Relaxed crystal structures

FePdSnGeS4 (P63mc), relaxed in r2SCAN+rVV10:
{"group": "P6_3mc", "cell": {"a": 3.652, "c": 27.406}, "sites": [["Fe", "2b", "1/3", "2/3", 0], ["Pd", "2a", 0, 0, 0.1263], ["Sn", "2b", "1/3", "2/3", 0.6863], ["Ge", "2a", 0, 0, 0.3148], ["S", "2a", 0, 0, 0.471], ["S", "2b", "1/3", "2/3", 0.0792], ["S", "2b", "1/3", "2/3", 0.2485], ["S", "2b", "1/3", "2/3", 0.8602]]}

FePdSnGeS4 (P-1), relaxed in r2SCAN+rVV10:
{"group": "P-1", "cell": {"a": 7.381, "b": 7.436, "c": 7.549, "alpha": 75.94, "beta": 69.18, "gamma": 111.97}, "sites": [["Fe", "1c", 0, 0.5, 0], ["Fe", "1h", 0.5, 0.5, 0.5], ["Pd", "1b", 0, 0, 0.5], ["Pd", "1d", 0.5, 0, 0], ["Sn", "2i", 0.3552, 0.2262, 0.1353], ["Ge", "2i", 0.2164, 0.8604, 0.6424], ["S", "2i", 0.1206, 0.306, 0.5684], ["S", "2i", 0.1285, 0.7143, 0.1508], ["S", "2i", 0.3391, 0.4805, 0.8566], ["S", "2i", 0.4906, 0.8429, 0.3782]]}

FePdSnGeS4 (P-1), no spin, relaxed in r2SCAN+rVV10:
{"group": "P-1", "cell": {"a": 7.216, "b": 7.27, "c": 7.286, "alpha": 76, "beta": 68.66, "gamma": 111.58}, "sites": [["Fe", "1c", 0, 0.5, 0], ["Fe", "1h", 0.5, 0.5, 0.5], ["Pd", "1b", 0, 0, 0.5], ["Pd", "1d", 0.5, 0, 0], ["Sn", "2i", 0.356, 0.2312, 0.1304], ["Ge", "2i", 0.2042, 0.8447, 0.6603], ["S", "2i", 0.1396, 0.3234, 0.5517], ["S", "2i", 0.1255, 0.688, 0.1654], ["S", "2i", 0.3298, 0.4829, 0.847], ["S", "2i", 0.4994, 0.8313, 0.3792]]}

FePdSnGeS4 (Pc), relaxed in r2SCAN+rVV10:
{"group": "Pc", "cell": {"a": 9.094, "b": 5.865, "c": 5.889, "beta": 85.93}, "sites": [["Fe", "2a", 0, 0.2432, 0.5], ["S", "2a", 0.9314, 0.1308, 0.1336], ["S", "2a", -0.0028, 0.3772, 0.8766], ["Pd", "2a", 0.3249, 0.2408, 0.0383], ["S", "2a", 0.2551, 0.1361, 0.4199], ["Ge", "2a", 0.3756, 0.3736, 0.6548], ["Sn", "2a", 0.625, 0.2342, 0.0765], ["S", "2a", 0.6234, 0.301, 0.5341]]}

FePdSnGeS4 (P1), relaxed in r2SCAN+rVV10:
{"group": "P1", "cell": {"a": 8.651, "b": 6.212, "c": 6.092, "alpha": 89.57, "beta": 93.09, "gamma": 84.35}, "sites": [["Pd", "1a", 0, 0.25, 0], ["Pd", "1a", -0.0256, 0.7693, 0.5018], ["S", "1a", 1.0069, 0.1235, 0.3702], ["S", "1a", 0.9461, 0.8943, 0.8696], ["Ge", "1a", 0.0154, 0.4041, 0.6379], ["Ge", "1a", 0.0247, 0.6079, 0.1483], ["S", "1a", 0.2919, 0.3449, 0.6311], ["S", "1a", 0.2775, 0.7155, 0.1283], ["Fe", "1a", 0.4651, 0.5064, 0.8965], ["Fe", "1a", 0.2822, 0.0373, 0.3731], ["S", "1a", 0.4483, 0.8347, 0.6453], ["S", "1a", 0.455, 0.1825, 0.1418], ["Sn", "1a", 0.486, 0.5081, 0.3936], ["Sn", "1a", 0.6515, -0.0168, -0.1024], ["S", "1a", 0.6797, 0.3333, 0.6838], ["S", "1a", 0.6741, 0.6347, 0.137]]}

FePdSnGeS4 (Pc), relaxed in r2SCAN+rVV10:
{"group": "Pc", "cell": {"a": 43.313, "b": 5.679, "c": 5.754, "beta": 91.07}, "sites": [["Fe", "2a", 0, 0.2439, 0], ["S", "2a", 0.9894, 0.1278, 0.6248], ["S", "2a", 0.0113, 0.3725, 0.3745], ["Fe", "2a", 0.061, 0.2502, 0.3718], ["S", "2a", 0.049, 0.1309, -0.0011], ["S", "2a", 0.0729, 0.3715, 0.7459], ["Fe", "2a", 0.1221, 0.25, 0.745], ["S", "2a", 0.1101, 0.1291, 0.3718], ["S", "2a", 0.134, 0.3711, 0.1191], ["Fe", "2a", 0.1833, 0.2502, 0.1174], ["S", "2a", 0.1713, 0.129, 0.7448], ["S", "2a", 0.1954, 0.3713, 0.4931], ["Fe", "2a", 0.2448, 0.2559, 0.487], ["S", "2a", 0.2321, 0.1309, 0.1145], ["S", "2a", 0.2571, 0.3727, 0.8714], ["Pd", "2a", 0.3091, 0.2519, 0.0055], ["S", "2a", 0.2929, 0.1467, 0.4015], ["Ge", "2a", 0.3269, 0.3613, 0.6208], ["Pd", "2a", 0.3786, 0.2446, 0.5104], ["S", "2a", 0.3609, 0.1447, 0.1217], ["Ge", "2a", 0.3948, 0.3635, -0.0996], ["Pd", "2a", 0.4473, 0.2463, 0.0151], ["S", "2a", 0.4309, 0.1418, 0.3992], ["Ge", "2a", 0.4637, 0.3634, 0.6305], ["Pd", "2a", 0.5159, 0.2438, 0.528], ["S", "2a", 0.4998, 0.1431, 0.1391], ["Ge", "2a", 0.5319, 0.366, -0.0839], ["Pd", "2a", 0.5862, 0.2425, 0.0422], ["S", "2a", 0.5708, 0.1376, 0.4199], ["Ge", "2a", 0.5988, 0.3678, 0.6646], ["Sn", "2a", 0.6508, 0.2292, 0.1027], ["S", "2a", 0.655, 0.2689, 0.5743], ["S", "2a", 0.713, 0.264, 0.0705], ["Sn", "2a", 0.7203, 0.2719, 0.6204], ["S", "2a", 0.8003, 0.2769, 0.8181], ["Sn", "2a", 0.7909, 0.2543, 0.3484], ["S", "2a", 0.8509, 0.2217, 0.3281], ["Sn", "2a", 0.8598, 0.2428, 0.8709], ["Sn", "2a", 0.9298, 0.2557, 0.5995], ["S", "2a", 0.9469, 0.315, 1.0417]]}

FePdSnGeS4 (P21/c), relaxed in r2SCAN+rVV10:
{"group": "P2_1/c", "cell": {"a": 35.322, "b": 5.646, "c": 5.7, "beta": 91.4}, "sites": [["Fe", "4e", 0.0376, 0.5004, 0.1879], ["S", "4e", 0.0228, 0.3785, 0.8133], ["S", "4e", 0.0526, 0.6206, 0.5635], ["Fe", "4e", 0.1131, 0.5032, 0.5602], ["S", "4e", 0.0978, 0.3814, 0.1861], ["S", "4e", 0.1279, 0.6224, 0.9453], ["Pd", "4e", 0.1938, 0.5015, 0.0937], ["S", "4e", 0.1731, 0.3959, 0.4837], ["Ge", "4e", 0.2154, 0.6067, 0.7075], ["Pd", "4e", 0.2799, 0.4993, 0.6083], ["Ge", "4e", 0.2586, 0.3893, 0.2184], ["S", "4e", 0.2986, 0.6076, 0.9984], ["S", "4e", 0.3511, 0.4334, 0.5405], ["Sn", "4e", 0.3709, 0.4958, -0.0002], ["Sn", "4e", 0.457, 0.5072, 0.7147], ["S", "4e", 0.4698, 0.5241, 0.2442]]}

FePdSnGeS4 (Pca21), relaxed in r2SCAN+rVV10:
{"group": "Pca2_1", "cell": {"a": 5.646, "b": 35.319, "c": 5.692}, "sites": [["Pd", "4a", 0.5027, 0.0429, 0], ["S", "4a", 0.3887, 0.0229, 0.3888], ["Ge", "4a", 0.605, 0.0643, 0.6088], ["Pd", "4a", 0.4976, 0.1291, 0.4984], ["Ge", "4a", 0.3937, 0.1073, 0.1089], ["S", "4a", 0.6043, 0.1498, 0.8921], ["Fe", "4a", 0.4963, 0.2097, 0.978], ["S", "4a", 0.3773, 0.1948, 0.3607], ["S", "4a", 0.6169, 0.225, 0.6066], ["Fe", "4a", 0.5052, 0.2849, 0.6181], ["S", "4a", 0.3774, 0.2705, 0.9922], ["S", "4a", 0.622, 0.298, 0.2442], ["S", "4a", 0.4357, 0.3498, 0.6719], ["Sn", "4a", 0.496, 0.371, 0.2252], ["Sn", "4a", 0.5061, 0.4569, 0.5212], ["S", "4a", 0.5281, 0.47, 0.9826]]}

FePdSnGeS4 (Pc), relaxed in r2SCAN+rVV10:
{"group": "Pc", "cell": {"a": 35.375, "b": 5.646, "c": 5.709, "beta": 91.44}, "sites": [["Fe", "2a", 0, 0.2442, 0], ["S", "2a", 0.9869, 0.128, 0.6243], ["S", "2a", 0.0141, 0.3733, 0.3751], ["Fe", "2a", 0.0748, 0.2502, 0.3753], ["S", "2a", 0.0601, 0.1304, 0.0015], ["S", "2a", 0.0895, 0.3719, 0.7503], ["Fe", "2a", 0.1498, 0.2504, 0.7517], ["S", "2a", 0.135, 0.1287, 0.3776], ["S", "2a", 0.1648, 0.3707, 0.1275], ["Fe", "2a", 0.2252, 0.2532, 0.1243], ["S", "2a", 0.2099, 0.1313, 0.7503], ["S", "2a", 0.2399, 0.3724, 0.5096], ["Pd", "2a", 0.3056, 0.2524, 0.6577], ["S", "2a", 0.2851, 0.1458, 0.0479], ["Ge", "2a", 0.3273, 0.3562, 0.2722], ["Pd", "2a", 0.3916, 0.2473, 0.1731], ["Ge", "2a", 0.3703, 0.1452, 0.7789], ["S", "2a", 0.4117, 0.3611, 0.5648], ["Pd", "2a", 0.4775, 0.2518, 0.6873], ["S", "2a", 0.4573, 0.1384, 0.0715], ["Ge", "2a", 0.4982, 0.3552, 0.2991], ["Pd", "2a", 0.563, 0.2493, 0.2006], ["Ge", "2a", 0.5421, 0.1397, 0.8105], ["S", "2a", 0.5818, 0.3583, 0.5899], ["S", "2a", 0.6342, 0.1827, 0.1333], ["Sn", "2a", 0.654, 0.2461, 0.5888], ["Sn", "2a", 0.7398, 0.2564, 0.3037], ["S", "2a", 0.7526, 0.2768, 0.843], ["S", "2a", 0.8127, 0.2235, 0.3554], ["Sn", "2a", 0.8256, 0.2432, 0.8235], ["Sn", "2a", 0.9141, 0.2547, 0.5944], ["S", "2a", 0.9351, 0.3138, 0.0417]]}

FePdSnGeS4 (Pc), relaxed in r2SCAN+rVV10:
{"group": "Pc", "cell": {"a": 17.7, "b": 5.653, "c": 5.697, "beta": 91.19}, "sites": [["Fe", "2a", 0, 0.2445, 0], ["S", "2a", 0.9736, 0.1284, 0.6244], ["S", "2a", 0.0285, 0.3722, 0.3765], ["Fe", "2a", 0.1502, 0.2536, 0.3696], ["S", "2a", 0.1192, 0.133, -0.0034], ["S", "2a", 0.1797, 0.3729, 0.7542], ["Pd", "2a", 0.3106, 0.2516, 0.9005], ["S", "2a", 0.2693, 0.1455, 0.2913], ["Ge", "2a", 0.3537, 0.3569, 0.5136], ["Pd", "2a", 0.4827, 0.2491, 0.4125], ["Ge", "2a", 0.4394, 0.1398, 0.0228], ["S", "2a", 0.5205, 0.3565, 0.8027], ["S", "2a", 0.6223, 0.1794, 0.3338], ["Sn", "2a", 0.6613, 0.247, 0.9044], ["Sn", "2a", 0.827, 0.2556, 0.5965], ["S", "2a", 0.8706, 0.314, 0.0447]]}

FePdSnGeS4 (P1), relaxed in r2SCAN+rVV10:
{"group": "P1", "cell": {"a": 5.171, "b": 5.135, "c": 7.451, "alpha": 69.62, "beta": 93.66, "gamma": 90.64}, "sites": [["Fe", "1a", 0, 0, 0], ["Ge", "1a", 0.5215, 0.496, 0.0186], ["S", "1a", 0.2735, 0.1523, 0.1859], ["S", "1a", 0.7997, 0.6296, 0.2169], ["S", "1a", 0.2491, 0.8274, 0.832], ["S", "1a", 0.7204, 0.3484, 0.8093], ["Pd", "1a", 0.2836, -0.0213, 0.5105], ["Sn", "1a", 0.7694, 0.8174, 0.5116]]}

FePdSnGeS4 (P21/c), no spin, relaxed in r2SCAN+rVV10:
{"group": "P2_1/c", "cell": {"a": 35.088, "b": 5.67, "c": 5.715, "beta": 90.8}, "sites": [["Fe", "4e", 0.0379, 0.4993, 0.1842], ["S", "4e", 0.0229, 0.3798, 0.8117], ["S", "4e", 0.0527, 0.6234, 0.5599], ["Fe", "4e", 0.1138, 0.5057, 0.5513], ["S", "4e", 0.0985, 0.3768, 0.1811], ["S", "4e", 0.1297, 0.6243, 0.931], ["Pd", "4e", 0.1966, 0.5061, 0.0603], ["Ge", "4e", 0.1755, 0.3906, 0.453], ["S", "4e", 0.219, 0.6028, 0.6763], ["Pd", "4e", 0.2822, 0.5009, 0.5847], ["Ge", "4e", 0.2593, 0.3856, 0.1969], ["S", "4e", 0.3011, 0.6008, 0.9789], ["S", "4e", 0.3497, 0.4318, 0.5108], ["Sn", "4e", 0.3705, 0.4959, 0.0804], ["Sn", "4e", 0.457, 0.5085, 0.729], ["S", "4e", 0.4693, 0.5235, 0.2461]]}

FePdSnGeS4 (P21), relaxed in r2SCAN+rVV10:
{"group": "P2_1", "cell": {"a": 34.731, "b": 5.649, "c": 5.711, "beta": 90.35}, "sites": [["Fe", "2a", 0.0382, 0.4976, 0.9335], ["Fe", "2a", 0.0382, 0.9968, 0.4335], ["S", "2a", 0.0232, 0.3757, 0.5607], ["S", "2a", 0.0232, 0.1186, 0.0607], ["S", "2a", 0.0535, 0.6177, 0.3075], ["S", "2a", 0.0535, 0.8766, 0.8075], ["Fe", "2a", 0.1149, 0.5004, 0.2971], ["Fe", "2a", 0.1149, 0.9939, 0.7971], ["S", "2a", 0.0994, 0.3786, 0.9249], ["S", "2a", 0.0994, 0.1157, 0.4249], ["S", "2a", 0.13, 0.6196, 0.6807], ["S", "2a", 0.13, 0.8748, 0.1806], ["Pd", "2a", 0.1968, 0.4987, 0.8215], ["Pd", "2a", 0.1968, 0.9957, 0.3215], ["S", "2a", 0.1759, 0.3932, 0.214], ["S", "2a", 0.1759, 0.1011, 0.714], ["Ge", "2a", 0.2189, 0.6041, 0.4333], ["Ge", "2a", 0.2189, 0.8902, 0.9333], ["Pd", "2a", 0.2846, 0.4973, 0.3256], ["Pd", "2a", 0.2846, -0.0035, 0.8254], ["Ge", "2a", 0.2626, 0.3866, 0.9381], ["Ge", "2a", 0.2627, 0.1073, 0.4379], ["S", "2a", 0.3038, 0.6019, 0.714], ["S", "2a", 0.3037, 0.8919, 0.2136], ["S", "2a", 0.3558, 0.4323, 0.2402], ["S", "2a", 0.3559, 0.0616, 0.7374], ["Sn", "2a", 0.3759, 0.4891, 0.81], ["Sn", "2a", 0.3761, 0.0042, 0.3041], ["Sn", "2a", 0.4574, 0.6884, 0.5019], ["Sn", "2a", 0.4567, 0.1893, 0.9862], ["S", "2a", 0.4693, 0.7276, 0.9861], ["S", "2a", 0.4667, 0.2175, 0.5111]]}
